Relaxed structures: Si0.25Ge0.75/Ge on Si(110)

Each layer is strained to the substrate's lattice, and an alloy is one quasirandom cell.

Bulk Si0.25Ge0.75, strained in its (110) plane (24 Ge and 8 Si atoms), relaxed in r2SCAN+rVV10:
32
Lattice="7.682 0 0 0 10.864 0 0 0 8.0187" pbc="T T T"
Ge 3.846 0.025 0.995
Ge 7.678 0.018 0.998
Ge 1.926 4.113 1.003
Ge 5.756 4.083 0.978
Si 3.853 5.474 1.019
Si 7.67 5.451 0.995
Ge 1.928 9.483 1.003
Ge 5.754 9.455 0.979
Ge 3.845 1.341 3.012
Ge 7.68 1.346 3.016
Ge 1.925 2.767 3.035
Ge 5.76 2.752 3.003
Si 3.849 6.728 3.012
Ge 7.674 6.745 2.987
Ge 1.95 8.123 3.003
Ge 5.732 8.146 3.034
Si 1.949 4.094 5.011
Ge 5.731 4.061 5.035
Ge 0.015 5.429 5.019
Si 3.826 5.449 4.992
Ge 1.923 9.477 5.011
Si 5.758 9.451 5.035
Ge 3.875 10.858 5.021
Ge 7.648 10.854 5.017
Ge 3.864 1.369 7.012
Ge 7.66 1.377 7.009
Ge 1.929 2.778 6.99
Si 5.754 2.753 7.019
Ge 3.866 6.748 7.009
Ge 7.654 6.772 7.037
Ge 1.925 8.147 7.02
Si 5.755 8.158 6.992

A superlattice of the two layers (112 Ge and 16 Si atoms), relaxed in r2SCAN:
128
Lattice="7.682 0 0 0 10.864 0 0 0 32.3659" pbc="T T T"
Ge 0.003 0.014 1.003
Ge 3.838 0.025 0.983
Ge 1.926 4.102 1.013
Ge 5.756 4.106 0.991
Si 0 5.451 0.991
Si 3.842 5.475 1.038
Ge 1.928 9.471 0.992
Ge 5.755 9.476 1.019
Ge 3.843 1.341 3.005
Ge 7.681 1.349 3.016
Ge 1.925 2.767 3.047
Ge 5.758 2.754 3.002
Si 3.846 6.727 3.026
Ge 7.676 6.747 2.983
Ge 1.952 8.123 3.003
Ge 5.729 8.142 3.052
Si 1.949 4.096 5.019
Ge 5.729 4.059 5.039
Ge 0.015 5.429 5.017
Si 3.826 5.448 5
Si 5.758 9.449 5.047
Ge 1.923 9.481 5.009
Ge 3.877 10.859 5.018
Ge 7.645 10.854 5.018
Ge 3.864 1.37 7.013
Ge 7.659 1.377 7.01
Ge 1.928 2.777 6.993
Si 5.754 2.753 7.023
Ge 3.866 6.75 7.011
Ge 7.653 6.773 7.037
Ge 1.924 8.15 7.02
Si 5.754 8.16 7
Ge 3.846 0.028 9.018
Ge 7.677 0.02 9.02
Ge 1.925 4.113 9.025
Ge 5.755 4.084 8.999
Si 3.852 5.473 9.034
Si 7.67 5.451 9.012
Ge 1.928 9.484 9.025
Ge 5.754 9.457 9.001
Ge 3.845 1.345 11.038
Ge 7.678 1.349 11.038
Ge 5.759 2.757 11.03
Si 3.849 6.725 11.021
Ge 7.674 6.742 11.004
Ge 1.951 8.12 11.026
Ge 1.924 2.77 11.058
Ge 5.73 8.142 11.051
Si 1.95 4.094 13.035
Ge 0.016 5.429 13.039
Si 3.824 5.451 12.997
Ge 1.924 9.48 13.033
Si 5.757 9.452 13.047
Ge 7.646 10.85 13.034
Ge 3.877 10.858 13.044
Ge 5.728 4.062 13.068
Ge 3.865 1.356 15.048
Ge 7.658 1.368 15.028
Si 5.755 2.739 15.046
Ge 1.928 2.76 15.003
Ge 3.867 6.768 14.991
Ge 7.653 6.795 15.04
Si 5.753 8.173 15.005
Ge 1.926 8.162 15.052
Ge 5.762 4.025 17.044
Ge 1.92 4.06 17.049
Ge 3.853 5.456 17.04
Ge 5.76 9.46 17.015
Ge 3.849 0.026 17.069
Ge 7.674 0.029 17.052
Ge 7.67 5.457 17.061
Ge 1.922 9.493 17.068
Ge 3.844 1.332 19.106
Ge 7.68 1.328 19.098
Ge 1.92 2.742 19.087
Ge 5.762 2.741 19.099
Ge 3.844 6.765 19.085
Ge 7.679 6.762 19.1
Ge 1.92 8.172 19.099
Ge 5.763 8.177 19.08
Ge 0.002 0.024 21.14
Ge 3.84 0.024 21.143
Ge 1.921 4.047 21.132
Ge 5.762 4.051 21.136
Ge 0.001 5.458 21.141
Ge 3.841 5.459 21.132
Ge 1.921 9.476 21.142
Ge 5.762 9.48 21.128
Ge 0.001 1.333 23.179
Ge 3.842 1.333 23.18
Ge 1.922 2.743 23.177
Ge 5.762 2.743 23.177
Ge 0 6.763 23.182
Ge 3.842 6.762 23.179
Ge 1.921 8.17 23.181
Ge 5.762 8.172 23.173
Ge 0.001 0.024 25.219
Ge 3.842 0.024 25.218
Ge 1.921 4.049 25.22
Ge 5.762 4.048 25.218
Ge 0 5.458 25.224
Ge 3.842 5.459 25.227
Ge 1.922 9.48 25.219
Ge 5.762 9.479 25.217
Ge 0 1.329 27.261
Ge 3.842 1.328 27.258
Ge 1.922 2.739 27.26
Ge 5.762 2.738 27.256
Ge 0 6.767 27.265
Ge 3.842 6.766 27.274
Ge 1.921 8.175 27.26
Ge 5.762 8.177 27.265
Ge 0.001 0.028 29.307
Ge 3.841 0.024 29.299
Ge 1.92 4.049 29.299
Ge 5.763 4.048 29.292
Ge 0 5.458 29.303
Ge 3.842 5.456 29.319
Ge 1.92 9.477 29.301
Ge 5.763 9.478 29.313
Ge 0.001 1.343 31.344
Ge 3.84 1.346 31.327
Ge 1.922 2.76 31.35
Ge 5.761 2.755 31.338
Ge 1.921 8.157 31.332
Ge 0.001 6.742 31.361
Ge 3.841 6.743 31.383
Ge 5.762 8.158 31.351
